Relaxed structures: amorphous Si76H24 at 2.041 g/cm³

A learned potential made each cell by melting and quenching, and DFT then relaxed it at 0 K.

A cell of the glass, at a fixed density (H28Si89), relaxed in r2SCAN+rVV10:
117
Lattice="12.7169 0 0 0 12.7169 0 0 0 12.7169" pbc="T T T"
Si 10.822 4.191 0.005
H 3.391 5.5 0.241
Si 5.436 1.834 0.37
Si 9.42 2.337 0.589
Si 1.922 8.159 0.625
Si 1.406 2.709 0.733
Si 1 11.954 0.814
Si 11.332 8.838 0.971
H 11.46 7.351 1.123
H 6.306 5.596 1.185
Si 4.529 11.01 1.224
Si 12.689 4.379 1.529
H 0.448 5.79 1.526
Si 7.249 2.647 1.554
H 2.114 7.067 1.617
Si 0.611 9.79 1.56
Si 12.608 1.02 1.664
Si 3.515 2.09 1.73
Si 9.009 11.7 2.036
Si 2.953 12.522 1.953
H 9.895 5.155 2.143
Si 8.209 7.814 2.106
H 5.055 7.437 2.245
Si 10.317 1.016 2.294
Si 6.832 4.777 2.321
Si 9.738 9.53 2.471
Si 8.844 5.758 3.02
Si 6.129 8.11 3.038
H 0.862 9.707 3.026
Si 5.464 10.328 3.206
H 5.769 4.789 3.369
Si 7.131 11.971 3.462
Si 7.278 1.574 3.631
Si 0.221 3.611 3.749
H 2.99 8.625 3.815
H 10.322 9.309 3.827
Si 0.493 1.224 3.905
H 8.856 3.456 3.946
H 12.26 11.073 3.884
H 2.844 5.541 3.957
Si 3.757 2.471 4.128
Si 2.693 0.398 4.213
Si 9.581 2.144 4.325
H 6.13 7.452 4.382
Si 2.295 4.3 4.59
Si 3.765 9.578 4.677
Si 12.11 12.115 4.941
H 7.953 9.436 5.024
Si 11.205 3.69 5.21
Si 9.719 5.536 5.201
Si 8.077 10.906 5.249
Si 5.843 2.523 5.263
H 10.269 6.839 5.664
H 11.384 9.035 5.794
H 4.877 5.554 5.864
Si 2.918 11.454 5.853
Si 10.074 11.713 6.022
H 8.594 5.161 6.111
H 8.084 7.678 6.196
Si 9.232 1.168 6.492
Si 4.896 8.691 6.565
Si 5.414 4.397 6.659
Si 0.807 11.709 6.812
Si 1.768 4.517 6.872
Si 6.87 1.294 6.983
Si 10.901 9.709 7.04
Si 6.816 11.735 7.003
Si 12.567 3.213 7.076
H 11.861 6.112 7.101
H 0.954 7.602 7.334
Si 7.09 7.853 7.295
Si 4.672 10.928 7.287
H 9.791 8.882 7.582
Si 0.49 6.245 7.732
Si 0.268 1.027 7.866
Si 3.581 3.652 8.042
Si 6.743 5.68 8.125
Si 3.579 1.27 8.192
Si 10.693 1.241 8.296
H 3.58 6.377 8.38
Si 3.725 7.868 8.363
Si 0.036 10.107 8.406
H 8.241 5.087 8.463
Si 11.072 3.408 8.945
H 10.137 7.382 9.013
Si 7.925 11.371 9.03
Si 5.785 1.41 9.116
Si 7.615 9.094 9.239
Si 1.855 8.86 9.421
H 6.217 5.646 9.522
Si 4.51 10.873 9.58
Si 1.732 1.071 9.753
Si 9.021 4.323 9.76
Si 5.383 8.723 9.808
Si 9.948 12.418 9.795
Si 0.056 6.03 10.079
Si 3.606 4.178 10.338
Si 10.806 7.221 10.339
Si 11.815 11.069 10.328
Si 6.161 12.202 10.31
Si 7.603 2.544 10.362
Si 12.271 3.896 10.843
Si 2.74 10.406 10.882
Si 5.443 2.93 11.044
Si 1.684 2.939 11.126
Si 1.645 7.28 11.176
Si 1.085 11.998 11.201
Si 8.515 9.403 11.447
Si 8.915 0.887 11.524
Si 10.842 9.254 11.45
Si 9.369 5.847 11.598
Si 3.664 6.102 11.605
Si 5.397 7.672 11.867
Si 7.732 7.471 12.542
Si 8.132 11.608 12.58
Si 5.946 12.298 12.628
Si 3.818 9.257 12.67

A cell of the glass, at a fixed density (H28Si89), relaxed in r2SCAN+rVV10:
117
Lattice="12.7169 0 0 0 12.7169 0 0 0 12.7169" pbc="T T T"
Si 4.15 1.105 0.032
H 0.867 0.571 0.244
Si 6.279 2.024 0.303
Si 10.336 0.975 0.397
Si 12.553 1.65 0.361
Si 7.63 7.878 0.441
Si 8.119 5.533 0.576
Si 6.181 4.284 0.741
Si 0.19 5.52 0.793
H 4.481 7.23 0.836
H 10.469 7.311 0.824
Si 6.886 11.117 0.937
Si 10.779 10.029 1.191
H 11.218 11.45 1.156
H 2.324 7.967 1.289
Si 5.547 8.066 1.459
Si 3.273 4.99 1.834
Si 8.528 9.613 1.787
H 1.708 10.866 1.805
Si 7.052 0.503 1.868
Si 1.777 6.773 1.985
Si 4.97 10.278 2.016
H 11.68 9.288 2.106
Si 3.419 0.95 2.26
Si 9.203 0.977 2.537
Si 12.661 2.557 2.475
Si 9.286 4.815 2.52
Si 11.636 4.637 2.611
Si 2.895 11.345 2.573
Si 2.237 3.045 2.698
Si 5.365 4.895 2.829
H 10.736 11.082 3.255
Si 6.332 6.928 3.36
Si 5.411 1.001 3.497
H 0.045 11.745 3.578
Si 8.438 2.957 3.66
H 12.227 8.224 3.665
H 9.492 7.596 3.935
Si 8.544 6.442 3.962
Si 0.709 7.387 3.967
Si 9.696 11.893 3.951
Si 6.072 3.132 4.084
Si 8.095 10.159 4.071
Si 5.734 10.385 4.211
Si 0.032 1.874 4.702
Si 12.598 5.333 4.71
H 3.576 5.671 4.735
Si 1.596 3.628 4.898
Si 2.658 11.474 4.944
Si 0.394 12.294 4.929
Si 5.352 8.206 4.993
Si 4.837 12.295 5.28
Si 3.722 6.724 5.794
Si 8.998 3.192 5.939
Si 1.824 8.022 5.884
Si 10.853 12.278 5.942
Si 10.921 1.879 6.139
Si 8.482 5.523 6.133
Si 8.584 9.243 6.203
Si 5.456 3.493 6.307
Si 3.033 3.584 6.733
Si 2.82 9.929 6.687
Si 11.626 6.036 6.813
Si 6.562 8.205 6.921
Si 6.336 5.776 7.024
Si 9.653 7.331 7.043
Si 7.298 2.373 7.392
Si 9.313 11.193 7.36
Si 5.43 11.981 7.549
Si 0.459 7.529 7.636
Si 4.952 9.676 7.758
H 0.889 12.219 7.836
Si 3.486 5.559 7.868
Si 7.577 0.038 8.005
Si 11.945 2.408 8.109
H 12.522 8.801 8.068
Si 1.473 2.897 8.379
Si 1.874 11.239 8.395
Si 11.203 4.574 8.607
H 9.884 10.787 8.685
H 9.475 1.654 8.88
Si 5.481 5.24 9.104
Si 1.772 6.435 9.202
H 4.676 9.492 9.211
Si 3.752 12.452 9.162
Si 7.204 3.647 9.39
Si 9.062 7.486 9.372
H 1.191 10.525 9.51
Si 9.078 5.14 9.59
H 12.061 7.009 9.628
Si 10.64 1.59 9.845
Si 0.54 4.532 9.847
Si 2.541 1.574 9.861
H 2.977 9.185 10.222
Si 7.847 12.604 10.347
Si 11.134 7.837 10.443
H 11.663 9.227 10.411
H 1.473 0.777 10.573
Si 2.868 7.796 10.713
Si 4.822 6.55 10.915
Si 7.89 8.926 11.007
H 10.84 11.162 10.986
Si 7.54 2.084 11.104
Si 10.067 12.424 11.112
H 9.106 9.772 11.242
Si 6.544 10.944 11.342
Si 4.337 11.806 11.354
H 5.993 7.215 11.545
Si 9.726 2.691 11.716
Si 3.029 2.894 11.712
Si 9.719 4.967 11.783
H 3.341 10.833 11.899
H 2.164 7.824 12.018
Si 0.785 3.644 12.083
Si 4.198 4.805 12.343
Si 11.206 6.633 12.427
H 11.013 9.511 12.542

A cell of the glass, at a fixed density (H28Si89), relaxed in r2SCAN+rVV10:
117
Lattice="12.7169 0 0 0 12.7169 0 0 0 12.7169" pbc="T T T"
Si 0.589 3.415 0.002
Si 5.704 11.032 0.197
Si 8.861 0.706 0.389
Si 6.907 6.705 0.391
H 12.059 1.221 0.537
Si 1.381 9.694 0.483
H 1.402 0.401 0.644
Si 11.134 0.078 0.739
H 4.142 3.247 0.702
Si 11.134 3.628 0.829
Si 7.213 2.387 0.886
H 1.319 4.224 1.045
H 8.133 12.257 0.99
Si 3.487 10.818 1.138
Si 6.866 4.645 1.524
Si 11.377 5.775 1.589
Si 3.103 5.876 1.804
Si 2.181 12.638 1.815
Si 4.632 3.892 1.964
Si 9.575 10.015 2.093
Si 7.078 10.444 2.078
Si 6.544 8.123 2.258
H 2.869 1.075 2.46
Si 0.836 5.832 2.573
H 12.446 1.591 2.832
Si 1.311 9.404 2.809
Si 11.101 11.73 2.777
H 8.731 0.574 2.942
Si 5.967 1.958 2.898
Si 11.279 2.523 2.942
Si 4.35 7.588 2.902
H 10.044 1.741 3.122
Si 0.665 11.538 3.246
H 7.47 7.603 3.311
Si 3.535 9.753 3.286
H 1.81 2.964 3.354
Si 9.925 6.085 3.461
Si 6.326 12.309 3.533
Si 7.921 4.859 3.598
Si 10.439 8.351 3.58
Si 0.091 7.732 3.686
Si 1.268 4.123 4.132
Si 8.333 0.45 4.388
H 5.216 11.941 4.454
Si 7.532 2.702 4.62
Si 10.302 11.902 4.934
Si 11.904 3.502 4.98
Si 4.417 6.576 4.997
Si 6.653 5.839 5.36
Si 10.869 5.531 5.506
Si 1.307 11.787 5.469
H 2.011 0.397 5.561
Si 2.93 4.852 5.636
Si 10.503 9.612 5.575
Si 3.371 10.477 5.721
Si 12.703 6.89 5.822
H 3.693 3.665 6.129
H 6.16 10.997 6.06
Si 3.901 8.333 6.495
Si 11.95 12.363 6.504
Si 6.876 3.835 6.616
Si 11.918 1.972 6.732
H 7.855 12.517 6.813
Si 7.695 7.312 6.888
Si 8.63 9.427 6.942
Si 12.362 8.731 7.117
Si 7.183 11.22 7.117
Si 1.58 5.906 7.238
H 5.674 3.285 7.303
H 3.837 0.477 7.497
Si 9.695 6.121 7.476
H 9.065 1.2 7.577
H 2.262 1.844 7.719
Si 1.962 8.123 7.802
Si 3.897 11.733 7.811
Si 10.011 2.261 8.034
H 5.008 6.16 8.014
Si 5.593 7.551 7.994
Si 0.92 2.227 8.238
Si 8.688 4.178 8.175
Si 11.236 11.341 8.531
H 6.955 1.847 8.719
Si 11.123 7.609 8.764
Si 0.875 4.422 8.883
H 10.298 12.45 8.877
Si 9.784 9.482 8.959
Si 5.951 11.6 9.076
H 5.445 4.225 9.283
Si 2.455 11.126 9.627
Si 6.792 0.94 9.894
Si 2.807 8.839 9.865
Si 5.074 8.226 10.147
Si 0.195 11.617 10.12
Si 10.653 1.733 10.206
Si 0.265 1.229 10.251
Si 8.29 4.762 10.448
Si 5.972 4.342 10.677
Si 12.254 4.818 10.728
H 9.124 11.63 10.681
H 3.169 11.839 10.744
Si 8.864 0.377 10.837
Si 12.201 7.112 10.83
Si 6.319 10.063 10.843
Si 2.069 4.233 10.908
Si 8.555 9.22 10.931
Si 10.221 3.683 11.366
Si 8.625 6.884 11.506
Si 5.166 6.373 11.572
Si 1.577 7.932 11.618
Si 2.035 1.953 11.694
Si 5.838 2.213 11.656
H 4.457 1.706 11.931
Si 2.933 6.06 12.185
Si 12.153 10.921 12.279
Si 10.689 7.243 12.575
Si 10.239 9.523 12.618
H 5.889 12.503 12.697

A cell of the glass, at a fixed density (H28Si89), relaxed in r2SCAN+rVV10:
117
Lattice="12.7169 0 0 0 12.7169 0 0 0 12.7169" pbc="T T T"
Si 4.16 7.432 0.145
Si 8.928 3.987 0.18
Si 8.298 8.529 0.304
Si 12.089 10.415 0.553
Si 7.073 0.08 0.659
Si 12.472 12.681 0.779
Si 0.926 5.628 0.885
Si 1.528 9.426 0.986
Si 3.23 11.218 1.039
Si 6.243 5.164 1.073
Si 10.727 1.399 1.196
Si 5.689 1.766 1.165
Si 11.651 6.652 1.211
Si 5.593 11.003 1.334
Si 10.076 9.543 1.494
Si 7.344 3.27 1.651
Si 10.205 4.967 1.869
Si 7.326 7.125 1.862
Si 2.5 2.842 2.021
Si 8.893 0.319 2.067
Si 5.1 7.635 2.332
Si 2.35 5.073 2.662
Si 11.239 3.035 2.818
Si 4.627 5.413 2.766
Si 10.934 7.972 2.941
Si 0.356 12.712 3.034
Si 4.339 1.816 3.076
Si 9.489 11.066 3.083
Si 2.353 11.626 3.21
Si 9.111 6.486 3.276
Si 0.686 2.265 3.35
Si 1.87 9.322 3.353
Si 5.528 10.866 3.726
Si 7.432 3.098 4.017
Si 4.139 8.913 3.962
H 10.486 2.734 4.071
Si 8.18 0.88 4.229
Si 5.207 3.658 4.236
Si 11.523 11.348 4.215
Si 12.426 9.145 4.348
Si 7.672 11.282 4.549
Si 4.057 12.581 4.467
H 8.742 6.053 4.638
H 8.427 3.95 4.724
Si 1.652 5.428 4.88
H 0.457 6.316 4.914
H 11.075 5.268 4.969
H 7.645 8.203 4.976
H 9.424 0.984 5.058
Si 1.608 3.162 5.356
H 11.293 11.908 5.58
Si 4.622 7.65 5.846
H 7.941 10.751 5.909
Si 6.926 7.527 6.093
Si 3.949 3.475 6.169
H 7.355 6.107 6.214
Si 11.129 5.874 6.326
Si 11.605 8.191 6.322
H 10.322 8.957 6.446
Si 3.349 5.758 6.467
H 0.665 11.979 6.595
Si 3.67 0.03 6.906
H 6.333 1.594 6.868
H 9.842 5.586 7.021
H 12.226 5.198 7.068
Si 0.576 2.423 7.259
H 11.817 2.561 7.424
Si 1.364 0.256 7.474
H 12.427 8.472 7.534
Si 5.042 1.819 7.612
H 7.373 11.86 7.646
H 10.545 12.712 7.636
Si 3.904 8.756 7.719
H 2.446 8.48 7.795
Si 7.219 8.583 8.122
H 7.39 4.083 8.155
Si 4.366 10.963 8.281
H 10.284 7.543 8.473
H 0.962 9.766 8.466
Si 6.71 10.83 8.502
H 3.081 2.278 8.843
Si 2.883 5.405 8.774
Si 1.943 3.26 8.952
Si 9.282 8.423 9.136
Si 10.822 12.494 9.088
H 9.308 2.489 9.191
H 11.569 5.377 9.17
Si 5.343 7.775 9.307
H 1.255 8.012 9.374
Si 6.8 4.129 9.533
Si 0.4 12.443 9.569
Si 4.981 5.512 9.778
Si 1.02 10.249 9.872
Si 5.941 1.973 9.962
Si 9.977 10.482 9.972
H 9.652 4.716 10.116
Si 1.576 6.799 10.162
Si 9.715 1.511 10.251
Si 12.242 5.794 10.428
Si 3.341 10.682 10.417
Si 7.753 11.101 10.592
Si 8.444 5.104 10.915
Si 7.647 0.639 11.064
Si 11.84 9.597 11.146
Si 1.383 2.895 11.152
Si 8.983 7.351 11.17
Si 4.806 8.958 11.233
Si 1.042 0.663 11.616
Si 11.228 7.395 11.717
Si 4.552 1.77 11.85
Si 3.194 12.546 11.857
Si 12.476 4.167 12.03
Si 10.609 2.707 12.057
Si 4.658 5.283 12.105
Si 6.631 9.9 12.278
Si 3.145 3.462 12.49
Si 1.912 7.413 12.464

A cell of the glass, at a fixed density (H30Si93), relaxed in r2SCAN+rVV10:
123
Lattice="12.9059 0 0 0 12.9059 0 0 0 12.9059" pbc="T T T"
Si 1.119 4.464 0.084
Si 6.396 7.032 0.086
Si 7.871 3.454 0.197
H 12.49 9.568 0.195
Si 4.949 10.242 0.265
Si 11.201 12.026 0.314
Si 3.141 0.722 0.537
Si 4.732 2.431 0.5
Si 3.03 5.539 0.841
Si 8.924 11.63 0.756
Si 11.064 2.589 1.175
Si 7.489 5.428 1.34
Si 9.443 9.421 1.326
Si 11.75 9.274 1.462
Si 12.513 7.13 1.634
Si 6.747 1.95 1.67
Si 5.461 8.523 1.655
Si 4.022 11.818 1.663
Si 0.27 3.168 1.849
Si 3.382 7.551 1.907
Si 1.393 1.117 2.025
Si 12.756 12.294 2.045
Si 3.988 3.918 2.154
Si 8.114 0.197 2.381
H 2.952 11.082 2.4
Si 1.373 8.332 2.455
H 5.028 12.264 2.681
Si 9.901 1.621 2.916
Si 5.842 5.038 2.993
Si 9.166 5.47 2.956
Si 0.246 10.256 3.046
Si 11.372 6.091 3.297
Si 11.427 0.111 3.791
Si 6.704 3.043 3.8
Si 12.75 4.349 3.841
Si 9.358 9.012 3.756
Si 5.565 9.067 3.945
Si 8.962 3.412 4.077
Si 2.688 7.117 4.106
Si 3.078 3.232 4.216
Si 1.95 1.162 4.309
Si 5.736 6.831 4.499
Si 8.116 6.827 4.528
Si 7.98 12.238 4.617
Si 1.823 5.102 4.717
Si 10.106 11.276 4.677
Si 11.179 7.841 4.834
Si 7.452 9.958 4.984
Si 3.858 10.181 5.146
H 4.215 3.222 5.172
Si 12.828 9.463 5.208
Si 12.74 1.104 5.462
Si 3.117 12.368 5.452
Si 2.102 8.726 5.656
Si 12.014 3.345 5.797
Si 6.08 2.196 5.889
H 5.348 6.394 5.874
Si 9.738 3.857 6.214
H 1.69 5.284 6.19
H 4.614 10.128 6.449
Si 7.83 0.79 6.489
H 2.1 11.914 6.455
Si 8.651 5.979 6.635
Si 11.389 10.718 6.561
Si 4.747 0.445 6.783
Si 10.307 7.542 6.995
H 2.254 8.346 7.088
H 4.113 4.248 7.258
Si 12.486 12.581 7.336
H 4.32 8.014 7.429
Si 7.639 10.076 7.38
H 1.748 3.205 7.532
Si 5.528 3.829 7.502
Si 9.359 2.051 7.624
Si 0.379 3.803 7.674
Si 6.612 12.173 7.747
H 4.025 1.05 7.954
Si 6.7 5.818 8.004
Si 9.869 9.642 7.975
H 1.771 6.632 8.103
H 0.804 12.228 8.114
Si 5.158 7.571 8.575
Si 11.058 0.844 8.696
H 5.511 3.002 8.741
Si 0.662 5.859 8.713
H 3.509 11.361 8.791
Si 11.623 7.151 8.87
Si 12.363 2.602 9.427
Si 6.608 9.215 9.351
Si 8.543 2.443 9.775
Si 10.09 5.726 9.853
Si 6.288 11.515 9.994
H 1.052 5.417 10.085
Si 7.778 5.746 10.065
Si 10.91 9.08 10.081
H 2.433 7.05 10.19
Si 3.935 11.455 10.228
H 0.617 2.316 10.302
H 11.947 10.125 10.341
H 2.475 1.359 10.423
Si 10.506 3.559 10.428
Si 3.848 7.335 10.531
Si 9.673 0.603 10.61
H 8.945 10.522 10.915
Si 6.978 3.716 10.995
Si 7.53 7.853 11.092
Si 4.655 3.504 11.231
H 1.184 12.371 11.234
Si 2.526 0.128 11.255
Si 8.271 11.789 11.354
Si 3.549 9.509 11.456
H 12.611 1.347 11.737
H 0.623 7.329 11.701
H 1.577 3.514 11.929
Si 9.589 8.368 12.046
H 2.155 9.545 12.008
Si 4.618 5.731 12.068
Si 10.484 6.251 12.067
H 11.536 11.11 12.101
Si 11.241 1.161 12.278
Si 12.745 6.286 12.428
H 6.224 10.753 12.587
Si 10.054 4.063 12.695

A cell of the glass, at a fixed density (H28Si90), relaxed in r2SCAN+rVV10:
118
Lattice="12.7639 0 0 0 12.7639 0 0 0 12.7639" pbc="T T T"
Si 6.882 3.478 0.077
Si 5.395 12.502 0.231
Si 1.292 0.647 0.281
Si 10.931 2.983 0.738
Si 1.335 9.052 0.693
H 9.62 3.694 0.9
Si 3.627 9.139 0.992
Si 10.487 0.733 1.236
Si 1.512 4.585 1.152
H 3.957 10.55 1.381
Si 9.742 7.262 1.538
Si 3.734 4.344 1.812
Si 7.473 6.79 1.829
Si 9.798 9.62 1.818
Si 7.529 10.315 1.992
Si 12.63 0.006 2.104
Si 5.011 0.153 2.431
Si 7.14 3.082 2.421
Si 12.249 4.03 2.365
Si 1.044 10.742 2.512
Si 8.606 1.198 2.735
H 0.697 7.855 2.72
Si 4.801 2.463 2.84
Si 11.085 5.965 2.933
Si 4.246 8.139 3.003
Si 6.541 8.515 3.068
Si 3.225 11.648 3.283
Si 7.08 12.238 3.326
Si 3.891 5.902 3.542
Si 7.492 5.174 3.55
H 9.367 1.654 3.949
Si 0.076 7.117 3.87
Si 10.273 10.057 4.098
Si 12.3 0.673 4.344
Si 12.243 3.02 4.544
H 7.019 8.393 4.48
Si 3.382 9.667 4.522
Si 9.551 5.615 4.633
H 9.015 9.463 4.655
Si 3.464 2.385 4.78
Si 1.919 5.992 4.793
Si 1.078 10.128 4.783
Si 5.591 5.223 5.014
Si 11.994 8.83 5.163
Si 10.45 12.189 5.176
Si 3.081 0.142 5.261
Si 6.255 2.993 5.348
Si 1.606 3.737 5.274
H 9.342 6.915 5.35
Si 6.872 11.941 5.678
H 4.206 9.739 5.759
Si 0.956 12.242 5.757
Si 10.544 3.989 5.984
H 7.189 10.511 6.002
H 11.12 11.485 6.319
Si 8.453 2.734 6.37
Si 8.699 0.374 6.516
H 11.662 8.49 6.579
Si 4.869 12.599 6.748
H 12.209 2.141 6.767
Si 4.736 2.17 6.795
Si 2.526 6.828 6.903
Si 4.441 5.447 7.112
H 2.595 8.31 7.08
Si 2.623 3.742 7.394
H 5.711 7.68 7.546
H 4.996 9.954 7.591
Si 12.758 12.055 7.851
Si 11.653 4.994 7.96
H 11.897 10.874 8.102
Si 12.351 1.589 8.154
H 10.745 6.131 8.315
Si 7.261 3.089 8.438
Si 1.28 5.562 8.418
Si 5.404 8.816 8.455
H 6.625 1.74 8.636
Si 1.883 1.864 8.735
H 8.011 11.013 8.738
Si 8.847 12.246 8.714
Si 5.753 4.906 8.986
H 10.232 11.755 8.95
H 6.664 9.206 9.141
Si 4.757 12.185 9.078
Si 11.231 3.183 9.401
H 6.117 11.701 9.472
Si 1.519 12.353 9.493
H 7.989 7.109 9.608
H 10.155 8.653 9.664
Si 9.033 2.98 10.008
H 12.174 6.433 10.146
Si 3.762 8.577 10.148
Si 3.166 10.899 10.245
Si 7.147 6.154 10.377
Si 2.427 6.551 10.44
H 0.111 9.304 10.518
Si 4.491 1.172 10.634
Si 2.865 2.829 10.58
Si 4.012 4.791 10.566
Si 8.604 0.778 10.679
H 8.098 8.926 10.885
Si 9.534 8.595 11.021
Si 12.757 12.427 11.354
Si 12.07 3.587 11.531
Si 8.492 4.666 11.532
Si 12.054 5.947 11.554
H 7.586 10.889 11.609
Si 6.572 1.379 11.791
Si 0.059 10.094 11.795
Si 10.355 12.501 11.9
Si 9.902 6.536 12.112
Si 5.121 8.727 12.079
Si 3.283 12.411 12.067
Si 1.366 2.875 12.323
Si 10.542 10.199 12.423
Si 6.254 6.776 12.505
Si 1.237 6.662 12.64
Si 6.54 10.538 12.611
Si 4.988 4.841 12.677
